Relaxed structures: Fm-3m Co2MnGe(100) on Pbca PdS2(001)

2 cells of Co2MnGe(100) on 1 of PdS2(001), with [010] along [100]; the film is strained by −1.9% and −3.3% in the plane and +2.9% along its normal. The learned potential PET-MAD placed the film on the substrate, for up to three pairs of terminations. DFT then relaxed up to 6 Å on each side of the interface, with the rest of the substrate held and the rest of the film rigid, and the same atoms of each slab alone.

The interface (20 Co, 10 Ge, 10 Mn, 12 Pd and 24 S atoms), relaxed in r2SCAN+rVV10:
76
Lattice="5.4799 0 0 0 5.5589 0 0 0 48" pbc="T T F"
S 3.313 2.149 6.558
S 4.91 4.926 6.558
Pd 5.473 2.764 7.207
Pd 2.749 5.544 7.204
S 0.579 0.596 7.791
S 2.164 3.379 7.79
S 3.317 0.614 10.3
S 4.904 3.392 10.3
Pd 0 0 10.907
Pd 2.74 2.779 10.907
S 0.574 2.168 11.524
S 2.166 4.947 11.524
S 3.314 2.168 14.062
S 4.906 4.947 14.062
Pd 2.74 0 14.679
Pd 0 2.779 14.679
S 0.574 0.612 15.296
S 2.166 3.391 15.296
S 3.314 0.612 17.833
S 4.906 3.391 17.833
Pd 0 0 18.45
Pd 2.74 2.779 18.45
S 0.574 2.168 19.067
S 2.166 4.947 19.067
S 3.314 2.168 21.605
S 4.906 4.947 21.605
Pd 5.472 2.785 22.233
Pd 2.755 0.001 22.268
S 0.576 0.613 22.838
S 2.16 3.377 22.849
S 3.411 0.607 25.036
S 4.954 3.396 25.195
Pd 2.818 2.724 25.72
Pd 0.042 5.548 25.651
S 2.163 4.838 26.411
S 0.875 1.765 27.093
Co 4.785 3.283 27.711
Co 2.107 3.302 28.134
Co 2.123 0.384 28.248
Co 4.837 0.43 28.162
Ge 3.502 1.847 29.597
Mn 0.707 1.888 29.612
Ge 0.72 4.609 29.643
Mn 3.557 4.557 29.613
Co 2.125 0.445 31.046
Co 4.858 0.451 31.079
Co 2.126 3.222 31.071
Co 4.859 3.209 31.129
Mn 3.483 1.827 32.546
Mn 0.755 4.617 32.54
Ge 3.482 4.621 32.55
Ge 0.761 1.824 32.556
Co 2.119 0.443 34.008
Co 4.859 0.443 34.008
Co 2.119 3.222 34.008
Co 4.859 3.222 34.008
Mn 0.749 1.833 35.467
Ge 3.489 1.833 35.467
Ge 0.749 4.612 35.467
Mn 3.489 4.612 35.467
Co 2.119 0.443 36.926
Co 4.859 0.443 36.926
Co 2.119 3.222 36.926
Co 4.859 3.222 36.926
Ge 0.749 1.833 38.384
Mn 3.489 1.833 38.384
Mn 0.749 4.612 38.384
Ge 3.489 4.612 38.384
Co 2.119 0.443 39.843
Co 4.859 0.443 39.843
Co 2.119 3.222 39.843
Co 4.859 3.222 39.843
Mn 0.749 1.833 41.301
Ge 3.489 1.833 41.301
Ge 0.749 4.612 41.301
Mn 3.489 4.612 41.301

The strained slab of Fm-3m Co2MnGe(100) alone (20 Co, 10 Ge and 10 Mn atoms), relaxed in r2SCAN+rVV10:
40
Lattice="5.4799 0 0 0 5.5589 0 0 0 26.88" pbc="T T F"
Co 2.328 0.348 6.727
Co 5.068 0.348 6.727
Co 2.328 3.128 6.727
Co 5.068 3.127 6.727
Mn 0.958 1.738 8.332
Ge 3.698 1.738 8.326
Ge 0.958 4.517 8.326
Mn 3.698 4.517 8.332
Co 2.328 0.348 9.783
Co 5.068 0.348 9.783
Co 2.328 3.127 9.783
Co 5.068 3.127 9.783
Ge 0.958 1.738 11.256
Mn 3.698 1.738 11.25
Mn 0.958 4.517 11.25
Ge 3.698 4.517 11.256
Co 2.328 0.348 12.711
Co 5.068 0.348 12.711
Co 2.328 3.127 12.711
Co 5.068 3.127 12.711
Mn 0.958 1.738 14.169
Ge 3.698 1.738 14.169
Ge 0.958 4.517 14.169
Mn 3.698 4.517 14.169
Co 2.328 0.348 15.628
Co 5.068 0.348 15.628
Co 2.328 3.127 15.628
Co 5.068 3.127 15.628
Ge 0.958 1.738 17.086
Mn 3.698 1.738 17.086
Mn 0.958 4.517 17.086
Ge 3.698 4.517 17.086
Co 2.328 0.348 18.545
Co 5.068 0.348 18.545
Co 2.328 3.127 18.545
Co 5.068 3.127 18.545
Mn 0.958 1.738 20.003
Ge 3.698 1.738 20.003
Ge 0.958 4.517 20.003
Mn 3.698 4.517 20.003

The interface (20 Co, 10 Ge, 10 Mn, 12 Pd and 24 S atoms), relaxed in r2SCAN+rVV10:
76
Lattice="5.4799 0 0 0 5.5589 0 0 0 50.4" pbc="T T F"
S 3.313 2.149 7.554
S 4.91 4.926 7.554
Pd 5.473 2.764 8.203
Pd 2.749 5.544 8.199
S 0.579 0.596 8.786
S 2.164 3.379 8.785
S 3.317 0.614 11.296
S 4.904 3.392 11.296
Pd 0 0 11.903
Pd 2.74 2.779 11.903
S 0.574 2.168 12.52
S 2.166 4.947 12.52
S 3.314 2.168 15.057
S 4.906 4.947 15.057
Pd 2.74 0 15.674
Pd 0 2.779 15.674
S 0.574 0.612 16.291
S 2.166 3.391 16.291
S 3.314 0.612 18.829
S 4.906 3.391 18.829
Pd 0 0 19.445
Pd 2.74 2.779 19.445
S 0.574 2.168 20.062
S 2.166 4.947 20.062
S 3.314 2.168 22.6
S 4.906 4.947 22.6
Pd 2.739 0 23.216
Pd 0.001 2.779 23.216
S 0.574 0.611 23.838
S 2.166 3.39 23.838
S 3.336 0.527 26.265
S 4.881 3.311 26.265
Pd 2.76 2.665 26.985
Pd 5.459 5.448 26.985
S 0.553 2.081 27.49
S 2.185 4.857 27.49
Mn 5.46 2.259 29.832
Mn 2.756 5.038 29.832
Ge 2.753 2.246 30.064
Ge 5.464 5.025 30.064
Co 1.364 0.863 31.424
Co 4.111 0.863 31.426
Co 1.373 3.643 31.424
Co 4.105 3.643 31.427
Mn 2.739 2.249 32.902
Ge 5.478 2.253 32.89
Ge 2.739 5.033 32.89
Mn 5.477 5.029 32.902
Co 1.367 0.861 34.352
Co 4.109 0.86 34.357
Co 1.369 3.64 34.352
Co 4.108 3.64 34.356
Ge 2.738 2.249 35.811
Mn 5.478 2.249 35.811
Mn 2.738 5.028 35.811
Ge 5.478 5.028 35.811
Co 1.368 0.859 37.27
Co 4.108 0.859 37.27
Co 1.368 3.638 37.27
Co 4.108 3.638 37.27
Mn 2.738 2.249 38.728
Ge 5.478 2.249 38.728
Ge 2.738 5.028 38.728
Mn 5.478 5.028 38.728
Co 1.368 0.859 40.187
Co 4.108 0.859 40.187
Co 1.368 3.638 40.187
Co 4.108 3.638 40.187
Ge 2.738 2.249 41.645
Mn 5.478 2.249 41.645
Mn 2.738 5.028 41.645
Ge 5.478 5.028 41.645
Co 1.368 0.859 43.104
Co 4.108 0.859 43.104
Co 1.368 3.638 43.104
Co 4.108 3.638 43.104

The strained slab of Fm-3m Co2MnGe(100) alone (20 Co, 10 Ge and 10 Mn atoms), relaxed in r2SCAN+rVV10:
40
Lattice="5.4799 0 0 0 5.5589 0 0 0 26.88" pbc="T T F"
Mn 5.475 2.141 6.764
Mn 2.735 4.921 6.764
Ge 2.737 2.142 6.924
Ge 5.478 4.922 6.923
Co 4.105 0.75 8.326
Co 1.367 0.753 8.326
Co 1.365 3.529 8.326
Co 4.107 3.533 8.326
Mn 2.737 2.142 9.79
Ge 5.476 2.141 9.799
Ge 2.736 4.921 9.799
Mn 5.477 4.922 9.79
Co 1.367 0.752 11.249
Co 4.106 0.751 11.25
Co 1.366 3.531 11.249
Co 4.107 3.531 11.249
Ge 2.736 2.142 12.711
Mn 5.476 2.142 12.711
Mn 2.736 4.921 12.711
Ge 5.476 4.921 12.711
Co 1.366 0.752 14.169
Co 4.106 0.752 14.169
Co 1.366 3.531 14.169
Co 4.106 3.531 14.169
Mn 2.736 2.142 15.628
Ge 5.476 2.142 15.628
Ge 2.736 4.921 15.628
Mn 5.476 4.921 15.628
Co 1.366 0.752 17.086
Co 4.106 0.752 17.086
Co 1.366 3.531 17.086
Co 4.106 3.531 17.086
Ge 2.736 2.142 18.545
Mn 5.476 2.142 18.545
Mn 2.736 4.921 18.545
Ge 5.476 4.921 18.545
Co 1.366 0.752 20.003
Co 4.106 0.752 20.003
Co 1.366 3.531 20.003
Co 4.106 3.531 20.003
